Relaxed structures from a DFT study of one Cr atom on free-standing monolayer 1H-WSe2 with one Se vacancy in the upper face

They can include metastable forms and reference structures, such as a clean host or a free molecule. Learned potentials proposed many of the starting structures, and made any amorphous part.

A slab (CrSe53W27, net moment 2 μB), relaxed in r2SCAN+rVV10:
81
Lattice="14.8463 8.5715 0 -14.8463 8.5715 0 0 0 17" pbc="T T F"
Se -0.014 0.012 6.636
Se -1.658 2.906 6.704
Se -11.533 8.577 6.732
Se 11.502 8.559 6.703
Se 1.654 14.278 6.734
Se 1.654 2.839 6.756
Se -4.956 2.865 6.777
Se 4.948 2.859 6.8
Se -9.88 5.708 6.778
Se -6.59 5.722 6.795
Se -3.301 5.728 6.793
Se 0.006 5.728 6.787
Se 3.298 5.705 6.806
Se 6.592 5.712 6.808
Se -8.243 8.58 6.798
Se -4.943 8.584 6.812
Se -1.647 8.584 6.808
Se 1.651 8.575 6.809
Se 4.943 8.566 6.812
Se 8.237 8.571 6.793
Se -6.598 11.431 6.809
Se -3.288 11.44 6.806
Se 0.001 11.434 6.801
Se 3.297 11.426 6.799
Se 6.598 11.423 6.795
Se -4.955 14.279 6.787
Se -1.628 14.297 6.757
W -1.657 0.958 8.298
W -3.292 3.801 8.433
W -0.009 3.788 8.411
W -11.557 6.677 8.41
W 11.564 6.691 8.411
W -13.242 9.429 8.36
W 9.911 9.527 8.433
W 0.06 15.334 8.362
W -6.597 3.812 8.455
W 3.285 3.786 8.456
W 6.596 3.807 8.473
W -8.246 6.671 8.456
W -4.944 6.67 8.468
W -1.646 6.667 8.461
W 1.65 6.662 8.468
W 4.942 6.658 8.477
W 8.252 6.669 8.461
W -9.917 9.518 8.451
W -6.6 9.528 8.474
W -3.292 9.539 8.477
W 0.004 9.533 8.473
W 3.297 9.529 8.475
W 6.6 9.524 8.468
W -4.941 12.388 8.468
W -1.633 12.411 8.457
W 1.648 12.407 8.452
W 4.949 12.383 8.456
Se 1.589 2.747 10.07
Se -1.613 2.783 10.067
Se -4.936 2.853 10.106
Se -9.916 5.729 10.102
Se -6.6 5.715 10.126
Se -3.29 5.694 10.119
Se -0.001 5.679 10.109
Se 3.285 5.686 10.134
Se 6.605 5.715 10.136
Se 9.93 5.738 10.108
Se -11.624 8.549 10.087
Se -8.268 8.571 10.126
Se -4.945 8.576 10.138
Se -1.644 8.571 10.136
Se 1.649 8.57 10.138
Se 4.949 8.571 10.138
Se 8.273 8.578 10.119
Se 11.631 8.582 10.067
Se -9.914 11.415 10.126
Se -6.594 11.436 10.138
Se 6.6 11.435 10.126
Se -3.279 11.461 10.134
Se 0.006 11.456 10.127
Se 3.293 11.452 10.126
Se -1.582 14.4 10.071
Se 1.633 14.371 10.087
Cr -0.198 0.128 10.364

A slab (CrSe53W27, net moment 4 μB), relaxed in r2SCAN+rVV10:
81
Lattice="14.8463 8.5715 0 -14.8463 8.5715 0 0 0 17" pbc="T T F"
Cr -0.001 15.149 5.955
Se -0.001 0.047 7.44
Se -1.671 2.853 7.637
Se 1.669 2.854 7.636
Se -11.56 8.605 7.643
Se 11.559 8.605 7.643
Se -1.712 14.227 7.583
Se 1.709 14.227 7.584
Se 4.955 2.859 7.7
Se -9.877 5.715 7.681
Se -6.595 5.711 7.715
Se -3.306 5.706 7.706
Se -0.001 5.72 7.68
Se 3.304 5.707 7.706
Se 6.593 5.711 7.715
Se 9.875 5.715 7.681
Se -8.249 8.572 7.703
Se -4.957 8.561 7.719
Se -1.659 8.559 7.703
Se 1.656 8.559 7.703
Se 4.955 8.561 7.719
Se 8.247 8.573 7.704
Se -6.604 11.423 7.712
Se -3.316 11.403 7.69
Se -0.001 11.395 7.664
Se 3.314 11.403 7.69
Se 6.602 11.423 7.712
Se 9.889 11.431 7.701
W -1.514 0.923 9.235
W 1.514 0.925 9.234
W -0.003 15.296 9.155
W -0.001 3.779 9.305
W -11.574 6.693 9.292
W 11.572 6.692 9.292
W -9.921 9.524 9.348
W 9.919 9.524 9.348
W -1.636 12.374 9.32
W 1.634 12.374 9.32
W -3.288 3.785 9.354
W 3.286 3.785 9.354
W 6.595 3.806 9.377
W -8.255 6.669 9.368
W -4.947 6.656 9.384
W -1.649 6.651 9.364
W 1.647 6.651 9.364
W 4.945 6.656 9.384
W 8.253 6.669 9.368
W -6.608 9.52 9.381
W -3.301 9.519 9.373
W -0.001 9.517 9.357
W 3.299 9.519 9.373
W 6.606 9.52 9.381
W -4.941 12.387 9.357
W 4.939 12.387 9.358
W 8.25 12.378 9.378
Se -11.688 8.581 10.947
Se 11.686 8.58 10.947
Se -1.572 14.375 10.911
Se 1.569 14.376 10.91
Se -1.584 2.756 10.972
Se 1.582 2.757 10.972
Se -6.609 5.712 11.044
Se -3.284 5.682 11.035
Se -0.001 5.665 11.008
Se 3.282 5.682 11.035
Se 6.606 5.712 11.044
Se -8.284 8.572 11.035
Se -4.95 8.568 11.045
Se -1.644 8.561 11.03
Se 1.642 8.561 11.03
Se 4.948 8.569 11.045
Se 8.282 8.572 11.035
Se -9.919 11.411 11.03
Se -6.589 11.436 11.037
Se -0.001 11.445 11.005
Se 6.587 11.436 11.037
Se 9.917 11.411 11.03
Se -3.276 11.452 11.016
Se 3.274 11.452 11.017
Se -4.898 14.314 11
Se 4.895 14.314 11

A slab (CrSe53W27), relaxed in r2SCAN+rVV10:
81
Lattice="14.8463 8.5715 0 -14.8463 8.5715 0 0 0 17" pbc="T T F"
Se 1.564 3.358 6.591
Se -11.158 8.248 6.592
Se 14.836 8.566 6.817
Se 4.969 2.869 6.903
Se -1.703 2.865 6.974
Se 6.609 5.739 7.007
Se 9.905 5.719 7.025
Se -0.067 5.815 7.027
Se 3.321 5.821 6.978
Se -8.145 8.538 6.978
Se 8.246 8.577 7.048
Se 11.528 8.589 6.976
Se -6.572 11.426 7.007
Se -3.296 11.425 7.048
Se 1.63 14.236 6.974
Se 5.002 14.178 7.027
Se -1.644 14.261 6.976
Cr 2.091 1.208 7.106
Se -6.574 5.691 7.05
Se -3.315 5.726 7.056
Se -4.923 8.565 7.061
Se -1.662 8.596 7.069
Se 1.642 8.605 7.05
Se 4.956 8.598 7.061
Se -0.01 11.417 7.054
Se 3.301 11.41 7.056
Se 6.613 11.406 7.069
Se 9.882 11.427 7.054
W 3.254 3.822 8.517
W -9.91 9.479 8.517
W -1.596 0.939 8.592
W -0.015 3.815 8.594
W 6.589 3.805 8.629
W 3.296 15.223 8.595
W 0.015 15.292 8.592
W -3.304 3.804 8.701
W -8.238 6.656 8.68
W -4.951 6.662 8.732
W -1.68 6.691 8.73
W 1.645 6.681 8.68
W 4.957 6.671 8.69
W 8.254 6.665 8.695
W 11.59 6.692 8.651
W -6.591 9.529 8.69
W -3.301 9.54 8.737
W -0.005 9.53 8.734
W 3.294 9.525 8.732
W 6.611 9.514 8.737
W 9.911 9.516 8.701
W 4.954 12.343 8.73
W -4.947 12.387 8.695
W -1.65 12.397 8.701
W 1.642 12.381 8.701
W 8.25 12.374 8.734
W 1.151 0.665 9.029
Se 4.869 2.812 10.19
Se -1.589 2.796 10.291
Se 1.601 2.82 10.277
Se 3.287 5.641 10.293
Se -0.004 5.677 10.323
Se 6.594 5.677 10.338
Se 9.937 5.738 10.338
Se -11.604 8.549 10.277
Se -8.317 8.598 10.293
Se 11.66 8.58 10.317
Se -6.633 11.444 10.338
Se 4.914 14.302 10.324
Se -1.587 14.38 10.317
Se 1.626 14.369 10.292
Se -6.618 5.722 10.387
Se -3.302 5.693 10.396
Se 4.948 8.548 10.388
Se 8.278 8.55 10.383
Se -4.97 8.583 10.388
Se -1.656 8.583 10.409
Se 1.646 8.551 10.387
Se 3.279 11.437 10.396
Se 6.605 11.418 10.409
Se 9.914 11.411 10.382
Se -3.304 11.466 10.383
Se -0.008 11.453 10.382
